Relaxed crystal structures

VSb2O5 (C2/c), relaxed in r2SCAN+U:
{"group": "C2/c", "cell": {"a": 20.254, "b": 4.576, "c": 5.74, "beta": 109.04}, "sites": [["V", "4e", 0, 0.3773, 0.25], ["O", "4e", 0, 0.0314, 0.25], ["Sb", "8f", 0.1587, 0.2738, 0.1254], ["O", "8f", 0.0659, 0.4553, 0.0575], ["O", "8f", 0.1511, 0.064, 0.4102]]}

BaVO3 (P21/m), relaxed in r2SCAN+U:
{"group": "P2_1/m", "cell": {"a": 5.434, "b": 5.394, "c": 5.475, "beta": 106.16}, "sites": [["Ba", "2e", 0.1889, 0.25, 0.3481], ["V", "2e", 0.59, 0.25, 0.9584], ["O", "2e", 0.8551, 0.25, 0.8554], ["O", "4f", 0.3778, 0.5085, 0.7725]]}

BaTiO3 (Cmc21), relaxed in r2SCAN+U:
{"group": "Cmc2_1", "cell": {"a": 5.653, "b": 12.596, "c": 5.31}, "sites": [["Ba", "4a", 0, 0.3705, 0.75], ["Ti", "4a", 0, 0.0477, -0.1659], ["O", "4a", 0, 0.1792, -0.0586], ["O", "8b", 0.2223, 0.9774, 0.0585]]}

Pb3VO5 (Cmcm), relaxed in r2SCAN+U:
{"group": "Cmcm", "cell": {"a": 11.107, "b": 10.139, "c": 5.483}, "sites": [["Pb", "8g", 0.2432, 0.3768, 0.25], ["Pb", "4c", 0, 0.6246, 0.25], ["V", "4c", 0, 0.0659, 0.25], ["O", "4c", 0, 0.2286, 0.25], ["O", "8e", 0.112, 0, 0], ["O", "8e", 0.3707, 0, 0]]}

Na2Pb4V2O9 (C2), relaxed in r2SCAN+U:
{"group": "C2", "cell": {"a": 9.829, "b": 11.257, "c": 5.43, "beta": 88.69}, "sites": [["V", "4c", 0.0692, 0, 0.2482], ["O", "4c", 0.2376, 0.0029, 0.2295], ["O", "2a", 0, 0.1037, 0], ["O", "2a", 0, 0.8879, 0], ["O", "2b", 0, 0.1062, 0.5], ["O", "2b", 0, 0.8811, 0.5], ["Pb", "4c", 0.8777, 0.2657, 0.265], ["Pb", "4c", 0.862, 0.7553, 0.2097], ["O", "2a", 0, 0.3545, 0], ["O", "2b", 0, 0.3741, 0.5], ["O", "2a", 0, 0.6435, 0], ["Na", "4c", 0.1058, 0.493, 0.2064]]}

Rb2VO3 (C2/m), relaxed in r2SCAN+U:
{"group": "C2/m", "cell": {"a": 13.319, "b": 6.105, "c": 8.178, "beta": 135.11}, "sites": [["Rb", "4i", 0.8061, 0, 0.4112], ["Rb", "4i", 0.5592, 0, 0.7901], ["V", "4i", 0.1212, 0, 0.0561], ["O", "4g", 0, 0.2199, 0], ["O", "4i", 0.2834, 0, 0.3406], ["O", "4i", 0.1189, 0, 0.8443]]}
